Relaxed point defects in TaS2Cl2 (C2/m)

Each is one defect in a periodic cell, named by the atoms that it adds and removes. Nearby atoms may have rearranged, and its site needn't be the most stable one. Unless it was free, the lattice is the bulk crystal's, which may come from another functional.

One interstitial Ta atom (Cl20S20Ta11, charge +3), loosely relaxed in r2SCAN+rVV10:
51
Lattice="-8.5789 0 6.1872 -6.9671 -5.5424 -6.2715 6.9671 -5.5424 6.2715" pbc="T T T"
S -6.902 -5.535 -4.192
S -3.243 -5.552 -2.177
S -9.499 -5.551 -1.953
Cl -4.278 -8.784 -1.521
Cl -4.277 -2.301 -1.519
S -4.948 -5.54 -1.041
S -11.309 -5.527 -0.888
Ta -3.117 -6.982 -0.081
Ta -3.117 -4.106 -0.081
Ta -0.03 -9.648 -0.007
Ta -9.216 -6.991 -0.013
Ta -9.208 -4.076 -0.014
Ta -0.028 -1.435 -0.011
S -7.455 -5.549 0.836
S -1.293 -5.545 0.796
S -13.734 -5.574 0.929
Cl -5.027 -7.828 1.339
Cl -5.029 -3.257 1.342
Cl -1.947 -8.753 1.4
Cl -8.094 -8.732 1.409
Cl 1.166 -7.876 1.435
Cl 1.157 -3.224 1.436
Cl -8.094 -2.342 1.405
Cl -1.946 -2.331 1.39
Ta -11.429 -5.577 1.524
S -2.95 -5.541 1.933
S -9.029 -5.518 2.201
S -5.628 -5.542 4.16
S 0.532 -5.539 4.175
Cl -9.757 -7.892 4.716
Cl -9.756 -3.196 4.713
Cl -6.665 -8.801 4.778
Cl -0.43 -8.761 4.773
Cl -6.663 -2.292 4.777
Cl -0.433 -2.334 4.765
Cl -3.559 -7.894 4.876
Cl -3.568 -3.181 4.884
S -7.326 -5.545 5.264
S -1.079 -5.541 5.388
S 5.141 -5.539 5.362
Ta -5.551 -6.958 6.194
Ta 0.786 -6.953 6.203
Ta -5.553 -4.135 6.2
Ta 0.786 -4.128 6.201
S -3.72 -5.549 7.127
S 2.609 -5.542 7.09
Cl -4.211 -8.704 7.847
Cl -4.207 -2.43 7.866
S -5.411 -5.553 8.238
S 0.957 -5.54 8.247
S -1.77 -5.54 10.423

One interstitial Ta atom (Cl20S20Ta11, charge -1), loosely relaxed in r2SCAN+rVV10:
51
Lattice="-8.5789 0 6.1872 -6.9671 -5.5424 -6.2715 6.9671 -5.5424 6.2715" pbc="T T T"
S -7.18 -5.527 -3.87
Ta -5.033 -6.516 -3.149
S -2.891 -5.518 -2.427
S -9.556 -5.574 -2.099
Cl -4.111 -8.543 -1.945
Cl -4.306 -2.332 -1.618
S -5.241 -5.527 -0.966
S -11.204 -5.58 -0.866
Ta -3.137 -6.918 -0.302
Ta -3.213 -4.113 -0.271
Ta -9.325 -6.966 -0.058
Ta -9.327 -4.169 -0.06
Ta 0.111 -9.655 0.248
Ta 0.034 -1.379 0.274
S -7.449 -5.577 0.747
S -1.388 -5.494 0.697
S -13.408 -5.535 0.852
Cl -5.049 -7.947 1.049
Cl -5.085 -3.245 1.208
Cl -8.166 -8.701 1.447
Cl -1.964 -8.632 1.398
Cl -8.11 -2.45 1.401
Cl -2.086 -2.368 1.389
Cl -11.168 -3.234 1.461
Cl 1.212 -7.878 1.597
S -3.099 -5.548 1.761
Cl 1.009 -3.013 1.905
S -9.097 -5.573 1.979
S -5.572 -5.63 4.227
S 0.713 -5.492 4.17
Cl -0.519 -8.772 4.689
Cl -3.518 -3.168 4.716
Cl -0.481 -2.408 4.712
Cl -3.58 -7.987 4.753
Cl -9.599 -7.907 4.774
Cl -9.717 -3.09 4.766
Cl -6.602 -8.783 4.953
Cl -6.632 -2.402 5.102
S -1.535 -5.634 5.486
S -7.143 -5.545 5.504
S 5.251 -5.491 5.552
Ta 0.591 -6.977 6.096
Ta 0.44 -4.274 6.187
Ta -5.312 -6.976 6.335
Ta -5.164 -4.266 6.251
S 2.419 -5.55 6.944
S -3.19 -5.633 6.954
Cl -4.231 -2.409 7.719
S 0.838 -5.641 8.21
S -5.412 -5.501 8.266
S -1.617 -5.543 10.675

One interstitial Ta atom (Cl20S20Ta11, charge -3), loosely relaxed in r2SCAN+rVV10:
51
Lattice="-8.5789 0 6.1872 -6.9671 -5.5424 -6.2715 6.9671 -5.5424 6.2715" pbc="T T T"
S -7.125 -5.559 -3.876
S -9.084 -5.543 -2.618
S -2.89 -5.554 -2.142
Cl -4.253 -8.79 -1.491
Cl -4.22 -2.294 -1.512
S -5.191 -5.54 -1.005
S -11.044 -5.437 -0.816
Ta -8.881 -4.185 -0.478
Ta -8.955 -6.781 -0.388
Ta -3.198 -4.145 -0.151
Ta -3.204 -6.953 -0.14
Ta -0.006 -9.704 0.206
Ta -0.007 -1.436 0.2
S -6.889 -5.526 0.318
S -1.399 -5.552 0.834
S -13.715 -5.571 0.887
Cl -8.128 -2.483 1.228
Cl -8.172 -8.562 1.275
Cl -5.077 -7.913 1.317
Cl -5.055 -3.153 1.309
Cl -2.035 -8.687 1.424
Cl -2.022 -2.428 1.43
Cl 1.085 -7.857 1.505
Ta -11.301 -5.818 1.474
Cl 1.095 -3.292 1.522
Cl -11.394 -3.231 1.675
S -9.037 -5.415 1.761
S -3.115 -5.546 1.89
S 0.718 -5.53 4.144
S -5.475 -5.565 4.271
Cl -0.305 -8.561 4.426
Cl -0.391 -2.536 4.489
Cl -9.673 -7.961 4.825
Cl -3.52 -7.988 4.793
Cl -9.68 -3.163 4.809
Cl -6.62 -8.798 4.907
Cl -3.583 -3.047 4.95
Cl -6.634 -2.356 4.926
S -7.173 -5.594 5.373
S -1.468 -5.544 5.48
S 5.152 -5.567 5.554
Ta 0.636 -6.892 6.1
Ta 0.602 -4.173 6.114
Ta -5.352 -6.972 6.336
Ta -5.369 -4.237 6.366
S -3.261 -5.585 6.957
S 2.426 -5.525 7.108
S 0.725 -5.543 8.205
Cl -4.445 -2.582 8.16
S -5.461 -5.628 8.312
S -1.753 -5.564 10.615

One interstitial Ta atom (Cl20S20Ta11, charge +2, atomic moments summing to 0.7 μB), loosely relaxed in r2SCAN+rVV10:
51
Lattice="-8.5789 0 6.1872 -6.9671 -5.5424 -6.2715 6.9671 -5.5424 6.2715" pbc="T T T"
S -6.914 -5.544 -4.2
S -3.237 -5.543 -2.201
S -9.467 -5.544 -1.907
Cl -4.28 -8.79 -1.538
Cl -4.277 -2.298 -1.537
S -4.952 -5.543 -1.056
S -11.338 -5.54 -0.925
Ta -3.115 -6.981 -0.116
Ta -3.112 -4.109 -0.118
Ta -0.026 -9.652 -0.002
Ta -0.028 -1.434 -0.004
Ta -9.256 -6.997 0.051
Ta -9.256 -4.093 0.052
S -7.461 -5.544 0.819
S -1.29 -5.546 0.757
S -13.764 -5.546 0.87
Cl -5.023 -7.825 1.32
Cl -5.022 -3.265 1.32
Cl -8.075 -8.747 1.428
Cl -1.953 -8.742 1.386
Cl 1.158 -7.864 1.443
Cl 1.156 -3.224 1.445
Cl -8.076 -2.342 1.427
Cl -1.953 -2.347 1.38
Ta -11.411 -5.547 1.467
S -2.948 -5.544 1.895
S -9.023 -5.551 2.228
S -5.625 -5.54 4.175
S 0.523 -5.543 4.172
Cl -9.75 -7.896 4.696
Cl -9.745 -3.194 4.694
Cl -6.656 -8.778 4.795
Cl -0.438 -8.74 4.779
Cl -0.442 -2.354 4.774
Cl -6.654 -2.308 4.795
Cl -3.567 -7.89 4.9
Cl -3.568 -3.197 4.901
S -7.323 -5.543 5.278
S -1.086 -5.545 5.39
S 5.146 -5.543 5.366
Ta 0.779 -6.959 6.195
Ta -5.538 -6.941 6.222
Ta -5.539 -4.146 6.224
Ta 0.777 -4.131 6.196
S 2.614 -5.545 7.072
S -3.708 -5.544 7.156
Cl -4.211 -8.655 7.868
Cl -4.212 -2.439 7.869
S 0.969 -5.546 8.24
S -5.397 -5.547 8.272
S -1.76 -5.54 10.427

One interstitial Ta atom (Cl20S20Ta11, charge -2, atomic moments summing to 0.7 μB), loosely relaxed in r2SCAN+rVV10:
51
Lattice="-8.5789 0 6.1872 -6.9671 -5.5424 -6.2715 6.9671 -5.5424 6.2715" pbc="T T T"
S -7.177 -5.492 -3.899
Ta -5.037 -6.505 -3.142
S -2.899 -5.484 -2.4
S -9.537 -5.581 -2.097
Cl -4.113 -8.546 -1.919
Cl -4.316 -2.335 -1.601
S -11.21 -5.587 -0.857
S -5.225 -5.511 -0.934
Ta -3.134 -6.904 -0.292
Ta -3.203 -4.128 -0.242
Ta -9.326 -6.972 -0.057
Ta -9.327 -4.181 -0.058
Ta 0.1 -9.671 0.218
Ta 0.032 -1.361 0.263
S -7.444 -5.586 0.744
S -1.377 -5.498 0.729
S -13.426 -5.517 0.827
Cl -5.057 -7.954 1.072
Cl -5.077 -3.229 1.241
Cl -1.973 -8.639 1.38
Cl -8.107 -2.455 1.408
Cl -2.075 -2.343 1.4
Cl -8.166 -8.716 1.46
Cl 1.217 -7.88 1.579
S -3.092 -5.558 1.789
Cl 1.016 -3.011 1.88
S -9.116 -5.58 1.98
S -5.565 -5.634 4.218
S 0.713 -5.497 4.181
Cl -0.52 -8.768 4.7
Cl -3.581 -7.995 4.747
Cl -3.519 -3.177 4.702
Cl -0.495 -2.428 4.736
Cl -9.607 -7.878 4.761
Cl -9.711 -3.096 4.78
Cl -6.608 -8.77 4.923
Cl -6.624 -2.407 5.079
S -1.527 -5.64 5.491
S -7.146 -5.542 5.486
S 5.239 -5.494 5.518
Ta 0.602 -6.982 6.106
Ta -5.169 -4.264 6.243
Ta 0.447 -4.27 6.194
Ta -5.321 -6.98 6.326
S -3.195 -5.641 6.943
S 2.424 -5.548 6.955
Cl -4.199 -8.769 7.727
Cl -4.215 -2.428 7.693
S 0.84 -5.643 8.216
S -5.422 -5.502 8.255
S -1.627 -5.551 10.643

One interstitial Ta atom (Cl20S20Ta11, charge -4, atomic moments summing to 0.7 μB), loosely relaxed in r2SCAN+rVV10:
51
Lattice="-8.5789 0 6.1872 -6.9671 -5.5424 -6.2715 6.9671 -5.5424 6.2715" pbc="T T T"
S -7.171 -5.554 -3.884
S -9.12 -5.551 -2.654
S -2.879 -5.57 -2.104
Cl -4.242 -8.793 -1.492
Cl -4.224 -2.311 -1.506
S -5.19 -5.546 -0.986
S -11.008 -5.513 -0.805
Ta -8.903 -6.808 -0.452
Ta -8.886 -4.229 -0.487
Ta -3.206 -6.948 -0.127
Ta -3.201 -4.163 -0.139
Ta -0.017 -9.71 0.215
Ta -0.011 -1.419 0.204
S -6.891 -5.534 0.335
S -13.729 -5.565 0.844
S -1.403 -5.557 0.868
Cl -8.141 -2.502 1.226
Cl -8.157 -8.576 1.25
Cl -5.084 -7.935 1.324
Cl -5.069 -3.153 1.318
Cl -2.044 -8.682 1.434
Cl -2.034 -2.43 1.428
Cl 1.087 -7.849 1.507
Ta -11.328 -5.679 1.538
Cl 1.094 -3.279 1.519
S -9.046 -5.485 1.773
S -3.129 -5.548 1.911
S 0.738 -5.545 4.138
S -5.485 -5.552 4.272
Cl -0.313 -8.562 4.422
Cl -0.346 -2.544 4.449
Cl -9.668 -7.955 4.832
Cl -3.525 -7.99 4.82
Cl -9.68 -3.168 4.818
Cl -6.611 -8.775 4.904
Cl -3.553 -3.081 4.908
Cl -6.626 -2.359 4.915
S -7.171 -5.573 5.387
S 5.141 -5.564 5.546
S -1.467 -5.549 5.485
Ta 0.626 -6.904 6.099
Ta 0.612 -4.186 6.106
Ta -5.349 -6.954 6.337
Ta -5.355 -4.202 6.361
S -3.261 -5.573 6.97
S 2.425 -5.541 7.106
Cl -4.441 -8.71 7.978
Cl -4.433 -2.532 8.094
S 0.722 -5.554 8.2
S -5.443 -5.596 8.313
S -1.758 -5.556 10.613

One interstitial S atom (Cl20S21Ta10, charge +2), loosely relaxed in r2SCAN+rVV10:
51
Lattice="-8.5789 0 6.1872 -6.9671 -5.5424 -6.2715 6.9671 -5.5424 6.2715" pbc="T T T"
S -6.861 -5.473 -4.217
S -9.382 -5.588 -2.2
S -3.287 -5.503 -1.976
Cl -4.351 -8.639 -1.36
Cl -4.313 -2.268 -1.441
S -11.094 -5.584 -1.141
S -4.96 -5.478 -0.843
Ta -9.293 -4.154 -0.179
Ta -9.308 -6.973 -0.126
Ta -0.052 -9.568 0.048
Ta -3.157 -4.033 0.032
Ta -0.098 -1.356 0.028
Ta -3.158 -6.925 0.067
S -7.464 -5.552 0.723
S -13.796 -5.492 0.798
S -1.348 -5.465 0.944
Cl -11.312 -3.523 1.177
Cl -11.299 -7.691 1.333
Cl -8.242 -2.34 1.347
Cl -8.225 -8.737 1.393
Cl -5.111 -3.17 1.43
Cl -2.027 -2.222 1.44
Cl -1.952 -8.686 1.491
Cl -5.098 -7.833 1.472
Cl 1.252 -7.845 1.525
Cl 1.037 -3.073 1.483
S -9.109 -5.531 1.888
S -3.028 -5.466 2.069
S 0.535 -5.497 4.213
S -5.681 -5.464 4.315
Cl -0.423 -8.717 4.732
Cl -3.581 -7.913 4.674
Cl -0.461 -2.362 4.748
Cl -6.679 -8.734 4.767
Cl -9.774 -7.767 4.815
Cl -3.589 -3.279 4.833
Cl -9.791 -3.176 4.78
Cl -6.696 -2.319 4.834
S -1.138 -5.527 5.363
S 5.085 -5.435 5.418
S -7.26 -5.593 5.567
Ta -5.414 -7.113 6.197
Ta 0.679 -6.952 6.231
Ta 0.671 -4.073 6.259
Ta -5.529 -3.98 6.35
S -3.575 -5.54 6.849
S 2.485 -5.51 7.142
S 0.806 -5.532 8.271
S -4.496 -6.415 8.456
S -5.774 -4.866 8.677
S -1.814 -5.447 10.472

One interstitial S atom (Cl20S21Ta10, charge -2), relaxed in r2SCAN+rVV10:
51
Lattice="-8.5789 0 6.1872 -6.9671 -5.5424 -6.2715 6.9671 -5.5424 6.2715" pbc="T T T"
S -7.245 -5.566 -4.095
S -5.039 -5.574 -3.154
S -2.865 -5.578 -2.243
S -9.482 -5.571 -2.085
Cl -4.333 -2.327 -1.551
S -11.189 -5.571 -0.895
S -5.148 -5.572 -0.75
Ta -3.155 -6.957 -0.184
Ta -3.158 -4.187 -0.185
Ta -9.325 -6.969 -0.043
Ta -9.324 -4.173 -0.043
Ta 0.048 -9.73 0.139
Ta 0.046 -1.412 0.138
S -13.504 -5.574 0.655
S -1.327 -5.57 0.732
S -7.458 -5.571 0.808
Cl -8.133 -8.813 1.397
Cl -1.98 -8.677 1.396
Cl -5.05 -7.944 1.369
Cl -5.045 -3.195 1.365
Cl -1.975 -2.467 1.396
Cl -8.129 -2.33 1.395
Cl 1.218 -7.874 1.515
Cl 1.215 -3.27 1.514
S -2.996 -5.573 1.867
S -9.172 -5.571 2
S -5.653 -5.57 4.202
S 0.521 -5.566 4.171
Cl -9.709 -8.005 4.734
Cl 2.636 -3.272 4.724
Cl -9.717 -3.137 4.733
Cl -0.46 -8.766 4.781
Cl -6.623 -8.741 4.797
Cl -3.543 -7.87 4.786
Cl -3.547 -3.268 4.785
Cl -6.631 -2.407 4.799
Cl -0.458 -2.375 4.78
S -7.298 -5.572 5.369
S -1.106 -5.568 5.359
S 5.2 -5.57 5.463
Ta -5.458 -6.992 6.236
Ta 0.742 -6.992 6.204
Ta -5.458 -4.153 6.237
Ta 0.742 -4.147 6.207
S -3.617 -5.573 7.103
S 2.588 -5.571 7.053
Cl -4.261 -8.763 7.667
Cl -4.261 -2.381 7.666
S 0.956 -5.573 8.237
S -5.257 -5.574 8.272
S -1.693 -5.569 10.543

One interstitial S atom (Cl20S21Ta10, charge -4), loosely relaxed in r2SCAN+rVV10:
51
Lattice="-8.5789 0 6.1872 -6.9671 -5.5424 -6.2715 6.9671 -5.5424 6.2715" pbc="T T T"
S -6.961 -5.573 -4.459
S -4.466 -5.58 -3.153
S -9.42 -5.566 -2.078
S -2.868 -5.576 -1.946
Cl -4.358 -8.606 -1.44
Cl -4.352 -2.532 -1.442
S -11.119 -5.568 -0.984
S -5.147 -5.57 -0.213
Ta -9.296 -6.978 -0.028
Ta -9.294 -4.163 -0.026
Ta -3.234 -6.937 0.095
Ta -3.232 -4.206 0.091
S -13.9 -5.574 0.476
S -1.272 -5.572 0.79
S -7.514 -5.573 1.009
Cl 1.166 -7.894 1.311
Cl 1.161 -3.254 1.309
Cl -8.204 -8.749 1.417
Cl -1.916 -8.714 1.424
Cl -8.199 -2.395 1.417
Cl -1.916 -2.429 1.419
Cl -4.998 -8.084 1.66
Cl -4.995 -3.058 1.657
S -9.331 -5.573 2.001
S -2.783 -5.57 2.129
S -5.595 -5.571 4.107
S 0.715 -5.568 4.27
Cl -9.789 -7.956 4.633
Cl -9.791 -3.188 4.627
Cl -6.6 -2.418 4.649
Cl -6.6 -8.725 4.651
Cl -3.478 -7.854 4.774
Cl -3.481 -3.285 4.773
Cl -0.407 -8.821 4.874
Cl -0.412 -2.324 4.872
S -7.294 -5.571 5.186
S -0.953 -5.569 5.412
S 4.663 -5.569 5.44
Ta -8.791 -9.752 5.962
Ta -8.793 -1.391 5.961
Ta -5.492 -6.995 6.134
Ta -5.494 -4.147 6.134
Ta 0.883 -6.947 6.359
Ta 0.883 -4.194 6.359
S 2.967 -5.571 6.908
S -3.675 -5.57 7.071
Cl -4.331 -8.776 7.569
Cl -4.338 -2.36 7.564
S -5.354 -5.573 8.181
S 0.733 -5.572 8.307
S -1.723 -5.57 10.252

One interstitial S atom (Cl20S21Ta10, charge +1, atomic moments summing to 0.7 μB), loosely relaxed in r2SCAN+rVV10:
51
Lattice="-8.5789 0 6.1872 -6.9671 -5.5424 -6.2715 6.9671 -5.5424 6.2715" pbc="T T T"
S -6.856 -5.47 -4.215
S -9.39 -5.594 -2.2
S -3.303 -5.5 -2.002
Cl -4.317 -2.258 -1.44
Cl -4.342 -8.661 -1.334
S -11.095 -5.579 -1.134
S -4.976 -5.477 -0.874
Ta -9.285 -4.167 -0.175
Ta -9.301 -6.964 -0.119
Ta -0.064 -9.587 0.038
Ta -3.159 -4.064 0.024
Ta -0.103 -1.332 0.022
Ta -3.164 -6.886 0.059
S -7.457 -5.554 0.737
S -13.794 -5.497 0.802
S -1.334 -5.466 0.954
Cl -11.303 -3.519 1.179
Cl -11.296 -7.694 1.333
Cl -8.239 -2.339 1.349
Cl -8.219 -8.739 1.403
Cl -5.104 -3.18 1.43
Cl -2.018 -2.222 1.433
Cl -1.949 -8.688 1.479
Cl -5.093 -7.817 1.48
Cl 1.257 -7.846 1.516
Cl 1.034 -3.071 1.475
S -9.1 -5.532 1.901
S -3.007 -5.459 2.08
S 0.522 -5.492 4.205
S -5.682 -5.466 4.309
Cl -0.434 -8.713 4.733
Cl -3.585 -7.916 4.667
Cl -6.683 -8.738 4.766
Cl -9.783 -7.763 4.803
Cl -3.594 -3.279 4.839
Cl -9.791 -3.178 4.775
Cl -0.46 -2.362 4.758
Cl -6.696 -2.315 4.829
S -1.138 -5.527 5.366
S 5.074 -5.434 5.392
S -7.265 -5.593 5.557
Ta -5.413 -7.112 6.193
Ta 0.689 -6.926 6.239
Ta 0.678 -4.101 6.272
Ta -5.536 -3.991 6.35
S -3.574 -5.55 6.856
S 2.498 -5.512 7.173
S 0.821 -5.537 8.297
S -4.516 -6.416 8.458
S -5.777 -4.854 8.684
S -1.825 -5.448 10.449

One interstitial S atom (Cl20S21Ta10, charge -1, atomic moments summing to 0.7 μB), loosely relaxed in r2SCAN+rVV10:
51
Lattice="-8.5789 0 6.1872 -6.9671 -5.5424 -6.2715 6.9671 -5.5424 6.2715" pbc="T T T"
S -7.22 -5.566 -4.106
S -5.038 -5.574 -3.153
S -2.876 -5.575 -2.219
S -9.483 -5.57 -2.091
Cl -4.309 -2.32 -1.542
S -11.186 -5.571 -0.909
S -5.134 -5.57 -0.76
Ta -3.166 -6.995 -0.182
Ta -3.168 -4.148 -0.182
Ta -9.325 -6.967 -0.047
Ta -9.325 -4.175 -0.047
Ta 0.06 -9.689 0.142
Ta 0.06 -1.454 0.142
S -13.519 -5.573 0.657
S -1.345 -5.57 0.726
S -7.464 -5.571 0.815
Cl -8.134 -8.808 1.39
Cl -1.982 -8.698 1.398
Cl -5.048 -7.927 1.353
Cl -5.047 -3.214 1.351
Cl -1.979 -2.444 1.399
Cl -8.134 -2.333 1.388
Cl 1.198 -7.865 1.508
Cl 1.196 -3.281 1.509
S -3.014 -5.572 1.855
S -9.168 -5.571 1.998
S -5.644 -5.569 4.197
S 0.526 -5.567 4.167
Cl -9.706 -7.985 4.742
Cl 2.658 -3.279 4.731
Cl -9.71 -3.156 4.741
Cl -6.629 -8.758 4.809
Cl -0.449 -8.77 4.777
Cl -3.544 -7.876 4.786
Cl -3.546 -3.266 4.787
Cl -6.631 -2.386 4.81
Cl -0.449 -2.37 4.777
S -1.11 -5.569 5.343
S -7.289 -5.57 5.362
S 5.213 -5.572 5.487
Ta -5.447 -6.989 6.234
Ta 0.731 -6.988 6.203
Ta -5.447 -4.155 6.235
Ta 0.731 -4.153 6.205
S -3.612 -5.573 7.109
S 2.578 -5.572 7.062
Cl -4.27 -8.77 7.667
Cl -4.27 -2.374 7.667
S 0.942 -5.573 8.24
S -5.258 -5.575 8.271
S -1.685 -5.57 10.563

One interstitial S atom (Cl20S21Ta10, charge -3, atomic moments summing to 0.6 μB), loosely relaxed in r2SCAN+rVV10:
51
Lattice="-8.5789 0 6.1872 -6.9671 -5.5424 -6.2715 6.9671 -5.5424 6.2715" pbc="T T T"
S -7.06 -5.571 -4.446
S -4.759 -5.575 -2.891
S -9.451 -5.567 -2.066
S -2.874 -5.573 -2.081
Cl -4.325 -8.655 -1.464
Cl -4.324 -2.487 -1.468
S -11.132 -5.57 -0.939
S -5.124 -5.571 -0.472
Ta -9.295 -6.983 -0.021
Ta -3.155 -6.958 0
Ta -9.294 -4.159 -0.019
Ta -3.154 -4.184 -0.002
S -13.896 -5.573 0.615
S -1.256 -5.573 0.782
S -7.485 -5.573 0.932
Cl 1.152 -7.896 1.341
Cl 1.149 -3.251 1.343
Cl -8.18 -8.755 1.414
Cl -1.925 -8.689 1.401
Cl -1.924 -2.452 1.394
Cl -8.173 -2.392 1.416
Cl -4.986 -7.976 1.559
Cl -4.982 -3.166 1.556
S -9.233 -5.574 2.01
S -2.835 -5.57 2.037
S -5.6 -5.568 4.143
S 0.706 -5.568 4.264
Cl -9.789 -7.93 4.642
Cl -9.791 -3.212 4.639
Cl -6.616 -8.738 4.691
Cl -6.614 -2.402 4.694
Cl -3.502 -7.86 4.8
Cl -3.504 -3.279 4.8
Cl -0.419 -8.8 4.854
Cl -0.42 -2.342 4.852
S -7.295 -5.57 5.232
S -0.962 -5.57 5.406
S 4.716 -5.569 5.452
Ta -8.754 -9.741 5.985
Ta -8.754 -1.401 5.983
Ta -5.495 -6.996 6.171
Ta -5.496 -4.146 6.174
Ta 0.881 -6.942 6.342
Ta 0.882 -4.202 6.344
S 2.963 -5.572 6.928
S -3.676 -5.572 7.106
Cl -4.335 -8.806 7.616
Cl -4.338 -2.335 7.615
S -5.359 -5.575 8.213
S 0.77 -5.574 8.303
S -1.668 -5.569 10.288

One interstitial S atom (Cl20S21Ta10, charge -5, atomic moments summing to 0.6 μB), loosely relaxed in r2SCAN+rVV10:
51
Lattice="-8.5789 0 6.1872 -6.9671 -5.5424 -6.2715 6.9671 -5.5424 6.2715" pbc="T T T"
S -6.924 -5.573 -4.439
S -4.412 -5.573 -3.145
S -9.419 -5.567 -2.091
S -2.826 -5.572 -1.92
Cl -4.343 -8.618 -1.417
Cl -4.345 -2.526 -1.421
S -11.129 -5.57 -1.011
S -5.112 -5.571 -0.202
Ta -9.311 -6.974 -0.041
Ta -9.31 -4.169 -0.039
Ta -3.186 -6.929 0.122
Ta -3.186 -4.213 0.12
S -13.871 -5.574 0.473
S -1.19 -5.571 0.807
S -7.52 -5.573 1
Cl 1.164 -7.957 1.319
Cl 1.163 -3.187 1.32
Cl -8.214 -8.756 1.397
Cl -8.209 -2.39 1.398
Cl -1.906 -2.412 1.448
Cl -1.906 -8.73 1.454
Cl -5.003 -8.094 1.654
Cl -5.001 -3.05 1.652
S -9.33 -5.574 1.993
S -2.839 -5.57 2.165
S -5.476 -5.57 4.066
S 0.728 -5.568 4.264
Cl -6.643 -8.731 4.622
Cl -9.807 -7.983 4.647
Cl -9.811 -3.156 4.64
Cl -6.644 -2.411 4.622
Cl -3.473 -7.9 4.755
Cl -3.476 -3.24 4.756
Cl -0.396 -8.824 4.874
Cl -0.398 -2.321 4.872
S -7.449 -5.57 5.322
S -0.948 -5.571 5.39
S 4.673 -5.569 5.463
Ta -8.776 -9.753 5.982
Ta -8.778 -1.39 5.981
Ta -5.547 -6.973 6.08
Ta -5.548 -4.169 6.081
Ta 0.888 -6.944 6.356
Ta 0.888 -4.199 6.357
S 2.964 -5.572 6.927
S -3.718 -5.571 7.018
Cl -4.333 -8.776 7.541
Cl -4.337 -2.363 7.538
S -5.39 -5.573 8.144
S 0.718 -5.573 8.306
S -1.74 -5.569 10.267

One interstitial Cl atom (Cl21S20Ta10, charge +1), loosely relaxed in r2SCAN+rVV10:
51
Lattice="-8.5789 0 6.1872 -6.9671 -5.5424 -6.2715 6.9671 -5.5424 6.2715" pbc="T T T"
S -7.256 -5.87 -4.256
S -5.948 -4.441 -3.827
S -3.259 -5.675 -2.059
S -9.344 -5.558 -2.104
Cl -4.271 -2.364 -1.473
Cl -4.223 -8.871 -1.436
S -11.072 -5.589 -1.076
S -4.944 -5.664 -0.941
Ta -9.284 -6.997 -0.086
Ta -3.123 -7.041 0.013
Ta -9.323 -4.17 -0.044
Ta -3.164 -4.211 -0.05
Ta 0.075 -9.607 0.245
Cl -13.542 -5.882 0.174
S -1.312 -5.579 0.834
S -7.502 -5.574 0.893
Cl 1.154 -7.479 1.276
Cl 1.201 -3.392 1.255
Cl -1.905 -2.46 1.338
Cl -8.121 -8.799 1.398
Cl -5.017 -7.918 1.433
Cl -5.045 -3.299 1.381
Cl -8.172 -2.338 1.424
Cl -1.902 -8.755 1.529
S -9.205 -5.612 1.976
S -2.95 -5.571 2.007
S -5.431 -5.599 4.01
S 0.618 -5.589 4.225
Cl -6.7 -2.574 4.471
Cl -3.48 -7.95 4.72
Cl -9.761 -3.321 4.671
Cl -3.461 -3.216 4.664
Cl -6.625 -8.827 4.836
Cl -0.356 -2.365 4.807
Cl -0.424 -8.769 4.898
Cl -9.683 -7.968 4.865
S -7.141 -5.615 5.067
S -1.05 -5.567 5.357
S 5.245 -5.586 5.515
Ta -5.356 -4.175 6.032
Ta -8.503 -1.707 6.043
Ta -5.353 -6.971 6.088
Ta 0.75 -6.997 6.272
Ta 0.779 -4.174 6.263
S -3.521 -5.553 6.965
S 2.601 -5.602 7.167
Cl -4.28 -2.373 7.547
Cl -4.352 -8.818 7.587
S -5.177 -5.538 8.113
S 0.936 -5.588 8.306
S -1.693 -5.546 10.533

One interstitial Cl atom (Cl21S20Ta10, charge +3), loosely relaxed in r2SCAN+rVV10:
51
Lattice="-8.5789 0 6.1872 -6.9671 -5.5424 -6.2715 6.9671 -5.5424 6.2715" pbc="T T T"
S -6.713 -5.52 -4.254
S -9.392 -5.516 -2.118
S -3.322 -5.514 -1.909
Cl -4.336 -8.661 -1.285
Cl -4.335 -2.379 -1.277
S -11.11 -5.52 -1.041
S -4.931 -5.521 -0.685
Ta -9.333 -6.936 -0.087
Ta -9.339 -4.097 -0.087
Ta -0.043 -9.638 -0.006
Ta -0.041 -1.396 -0.009
Ta -3.072 -6.948 0.11
Ta -3.072 -4.085 0.116
S -13.709 -5.511 0.677
S -7.564 -5.513 0.88
S -1.231 -5.513 0.955
Cl 1.259 -7.824 1.326
Cl 1.259 -3.209 1.318
Cl -1.888 -8.742 1.507
Cl -8.172 -2.442 1.549
Cl -1.878 -2.293 1.514
Cl -8.16 -8.584 1.558
Cl -5.023 -7.823 1.573
Cl -5.02 -3.198 1.576
S -9.285 -5.517 1.952
S -2.871 -5.523 2.142
Cl 2.293 -5.527 3.251
S -5.869 -5.512 3.907
Cl -3.595 -8.072 4.503
S 0.353 -5.513 4.501
Cl -3.585 -2.967 4.51
Cl -6.734 -8.787 4.619
Cl -6.737 -2.26 4.619
Cl -9.794 -7.822 4.789
Cl -9.799 -3.213 4.787
Cl -0.42 -8.696 4.884
Cl -0.41 -2.327 4.889
S -7.254 -5.525 5.378
S 5.062 -5.524 5.478
Ta -5.467 -7.136 5.924
S -3.689 -5.524 5.93
Ta -5.46 -3.9 5.927
S -1.049 -5.509 6.113
Ta 0.73 -7.114 6.432
Ta 0.736 -3.919 6.436
S 2.51 -5.514 7.091
Cl -4.328 -8.715 7.476
Cl -4.316 -2.332 7.48
S -4.854 -5.522 7.753
S 0.987 -5.518 8.43
S -1.924 -5.512 10.423
